Relaxed structures: Ni(001) on TiO2(110) (brookite structure)

The metal film is strained to fit the substrate, and the learned potential PET-MAD placed it. DFT then relaxed the substrate's upper half and the film's two nearest planes, with the rest of the film rigid.

The substrate's slab alone (32 O and 16 Ti atoms), relaxed in r2SCAN+rVV10:
48
Lattice="0 5.4434 0 -10.5028 0 0 0 0 25.7105" pbc="T T F"
O -6.05 1.974 5.5
O -0.985 3.722 5.784
O -8.752 4.314 5.97
O -8.629 1.864 6.11
O -3.241 5.202 6.058
Ti -4.798 0.796 6.253
Ti -7.122 3.183 6.277
O -0.433 0.993 6.458
O -3.63 2.246 6.528
O -6.075 4.71 6.454
Ti -10.172 2.935 6.616
Ti -1.69 5.083 6.922
Ti -9.16 0.308 7.065
O -10.273 4.433 7.96
O -5.045 0.899 8.089
O -7.306 3.223 8.161
Ti -3.477 2.324 8.275
O -7.833 0.509 8.415
O -1.94 3.429 8.383
O -9.879 2.006 8.496
O -2.271 0.665 8.569
Ti -6.151 4.905 8.569
O -4.761 3.627 8.73
Ti -8.133 2.206 9.537
Ti -0.387 3.237 9.452
O -3.789 1.813 10.253
Ti -2.359 0.544 10.424
O -9.076 3.532 10.376
O -6.157 4.877 10.426
O -0.704 4.905 10.617
Ti -4.979 3.175 10.74
O -6.649 2.165 10.792
O -1.17 2.174 10.812
O -3.433 4.518 10.896
O -8.788 1.081 11.065
Ti -9.824 5.147 11.904
Ti -6.667 0.44 12.113
Ti -8.464 2.706 12.301
O -2.506 0.787 12.482
O -4.797 3.198 12.494
O -7.909 4.49 12.505
Ti -1.261 2.179 12.701
O -10.144 3.341 12.769
Ti -3.589 4.618 12.755
O -5.167 0.239 12.987
O -10.484 0.778 13.124
O -7.488 1.655 13.304
O -2.278 3.489 13.44

The substrate's slab alone (32 O and 16 Ti atoms), relaxed in r2SCAN+rVV10:
48
Lattice="0 5.4434 0 -10.5028 0 0 0 0 25.7105" pbc="T T F"
O -6.05 1.974 5.5
O -0.985 3.722 5.784
O -8.752 4.314 5.97
O -8.629 1.864 6.11
O -3.241 5.202 6.058
Ti -4.798 0.796 6.253
Ti -7.122 3.183 6.277
O -0.433 0.993 6.458
O -3.63 2.246 6.528
O -6.075 4.71 6.454
Ti -10.172 2.935 6.616
Ti -1.69 5.083 6.922
Ti -9.16 0.308 7.065
O -10.273 4.433 7.96
O -5.045 0.899 8.089
O -7.306 3.223 8.161
Ti -3.477 2.324 8.275
O -7.833 0.509 8.415
O -1.94 3.429 8.383
O -9.879 2.006 8.496
O -2.271 0.665 8.569
Ti -6.151 4.905 8.569
O -4.761 3.627 8.73
Ti -8.133 2.206 9.537
Ti -0.387 3.237 9.452
O -3.758 1.819 10.261
Ti -2.367 0.541 10.422
O -6.245 4.783 10.422
O -9.143 3.439 10.493
O -6.58 2.021 10.607
O -0.686 4.938 10.575
Ti -5.041 3.123 10.715
O -1.213 2.224 10.83
O -3.473 4.547 10.902
O -8.748 1.013 11.029
Ti -9.863 5.139 11.924
Ti -6.827 0.365 12.069
Ti -8.847 2.514 12.373
O -2.442 0.736 12.536
O -4.887 3.2 12.464
O -8.085 4.453 12.53
Ti -1.395 2.263 12.715
Ti -3.719 4.649 12.739
O -5.277 0.244 12.934
O -10.391 3.583 12.879
O -10.268 1.133 13.019
O -7.532 1.724 13.206
O -2.467 3.471 13.494

The strained film alone (40 Ni atoms), relaxed in r2SCAN+rVV10:
40
Lattice="0 5.4434 0 -10.5028 0 0 0 0 25.7105" pbc="T T F"
Ni -5.459 0.746 15.3
Ni -0.207 0.746 15.3
Ni -8.61 1.835 15.3
Ni -3.358 1.835 15.3
Ni -6.509 2.923 15.3
Ni -1.258 2.923 15.3
Ni -9.66 4.012 15.3
Ni -4.409 4.012 15.3
Ni -7.559 5.101 15.3
Ni -2.308 5.101 15.3
Ni -9.135 0.202 17.028
Ni -3.883 0.202 17.028
Ni -7.034 1.29 17.028
Ni -1.783 1.29 17.028
Ni -10.185 2.379 17.028
Ni -4.934 2.379 17.028
Ni -8.084 3.468 17.028
Ni -2.833 3.468 17.028
Ni -5.984 4.556 17.028
Ni -0.732 4.556 17.028
Ni -5.459 0.745 18.838
Ni -0.208 0.745 18.838
Ni -8.61 1.834 18.838
Ni -3.359 1.834 18.838
Ni -6.51 2.923 18.838
Ni -1.258 2.923 18.838
Ni -9.66 4.011 18.838
Ni -4.409 4.011 18.838
Ni -7.56 5.1 18.838
Ni -2.308 5.1 18.838
Ni -9.135 0.201 20.572
Ni -3.884 0.201 20.572
Ni -7.035 1.29 20.572
Ni -1.783 1.29 20.572
Ni -10.185 2.379 20.572
Ni -4.934 2.379 20.572
Ni -8.085 3.467 20.572
Ni -2.833 3.467 20.572
Ni -5.984 4.556 20.572
Ni -0.733 4.556 20.572
